Relaxed surfaces of MgSbInTe (R3m)

Miller indices refer to the conventional cell with roughly a = 4.6 Å, c = 22.5 Å. A slab's termination, or an adsorbate's site, needn't be the most stable one. Unless it was free, the lattice is the bulk crystal's, which may come from another functional.

A (01-18) slab (7 In, 7 Mg, 7 Sb and 7 Te atoms), relaxed in r2SCAN+rVV10 with the first 12 atoms held:
28
Lattice="4.5859 0 0 0 12.9924 0 0 0 28.1838" pbc="T T F"
In 0 0.04 11.771
Te 2.293 4.941 11.812
Mg 0 6.555 11.798
Sb 2.293 11.419 11.787
Te 0 1.703 14.112
Mg 2.293 3.317 14.098
Sb 0 8.182 14.087
In 2.293 9.795 14.072
Mg 0 0.08 16.399
Sb 2.293 4.944 16.388
In 0 6.557 16.372
Te 2.293 11.458 16.413
Sb 2.293 4.748 6.955
Te 2.293 11.231 6.981
Mg 0 12.56 7.66
In 0 6.082 7.772
In 2.293 3.294 9.429
Mg 2.293 9.903 9.398
Sb 0 1.681 9.475
Te 0 8.239 9.55
Sb 0 1.713 18.668
In 2.293 3.322 18.728
Te 0 8.293 18.655
Mg 2.293 9.954 18.852
Mg 0 6.16 20.382
In 0 12.592 20.515
Te 2.293 4.871 21.129
Sb 2.293 11.254 21.335

A (11-20) slab (7 In, 7 Mg, 7 Sb and 7 Te atoms), relaxed in r2SCAN+rVV10:
28
Lattice="7.9431 0 0 2.6477 7.5258 0 0 0 28.0978" pbc="T T F"
Sb 8.106 2.953 6.806
Te 5.311 6.55 7.039
Mg 0.284 0.296 7.69
In 5.665 3.845 7.735
In 9.136 3.677 9.322
Mg 6.531 7.427 9.378
Sb 3.844 2.714 9.496
Te 9.193 6.564 9.501
Sb 7.899 2.774 11.712
Te 5.23 6.526 11.733
In 5.227 3.645 11.776
Mg 10.528 7.479 11.784
Sb 3.881 2.726 14.049
In 9.183 3.681 14.049
Te 9.187 6.554 14.049
Mg 6.526 7.439 14.049
In 5.227 3.645 16.322
Mg 10.528 7.479 16.313
Sb 7.899 2.774 16.386
Te 5.23 6.526 16.365
Sb 3.844 2.714 18.602
Te 9.193 6.564 18.597
Mg 6.531 7.427 18.72
In 9.136 3.677 18.775
Mg 0.284 0.296 20.408
In 5.665 3.845 20.363
Te 5.311 6.55 21.059
Sb 8.106 2.953 21.291

A (01-15) slab (5 In, 5 Mg, 5 Sb and 5 Te atoms), relaxed in r2SCAN+rVV10 with the first 8 atoms held:
20
Lattice="4.5859 0 0 2.293 10.0226 0 0 0 28.1239" pbc="T T F"
In 4.586 1.045 11.622
Sb 4.586 9.502 12.007
Mg 2.293 4.769 13.134
Te 4.586 3.202 13.519
In 4.586 8.445 14.604
Sb 2.293 6.879 14.99
Mg 4.586 2.146 16.117
Te 2.293 0.579 16.501
Te 4.586 8.144 7.347
Mg 2.293 9.564 7.721
Sb 4.586 2.075 8.92
In 2.293 3.644 8.873
Mg 4.586 7.477 10.047
Te 2.293 5.898 10.543
In 2.293 6.005 17.735
Sb 4.586 4.366 17.814
Mg 4.586 9.524 19.204
Te 2.293 7.991 19.643
In 4.586 2.718 20.087
Sb 2.293 1.592 21.154

A (10-14) slab (10 In, 10 Mg, 10 Sb and 10 Te atoms), relaxed in r2SCAN+rVV10 with the first 20 atoms held:
40
Lattice="9.1719 0 0 0 9.2021 0 0 0 30.5991" pbc="T T F"
Te 0 2.284 12.032
Te 4.586 2.284 12.032
Sb 0 6.86 12.05
Sb 4.586 6.86 12.05
Mg 0 4.563 13.666
Mg 4.586 4.563 13.666
In 0 9.137 13.685
In 4.586 9.137 13.685
Te 2.293 4.57 15.28
Te 6.879 4.57 15.28
Sb 2.293 9.146 15.298
Sb 6.879 9.146 15.298
In 2.293 2.221 16.933
In 6.879 2.221 16.933
Mg 2.293 6.848 16.914
Mg 6.879 6.848 16.914
Sb 0 2.229 18.546
Sb 4.586 2.229 18.546
Te 0 6.855 18.528
Te 4.586 6.855 18.528
In 4.586 4.6 8.482
Sb 1.911 4.614 8.6
Sb 7.261 4.615 8.602
Te 2.403 0.017 8.802
Te 6.769 0.018 8.802
Mg 0.001 9.109 9.971
Mg 2.367 2.363 10.32
Mg 6.805 2.364 10.321
In 2.366 6.811 10.355
In 6.806 6.813 10.356
Mg 9.064 9.12 20.15
In 4.718 4.508 20.214
In 9.041 4.509 20.213
Mg 4.697 9.12 20.151
Mg 6.884 2.265 21.722
Te 2.295 0.179 21.758
Sb 2.293 4.102 21.826
Te 6.88 8.836 21.863
Sb 6.879 4.926 22.001
In 2.295 6.736 21.963
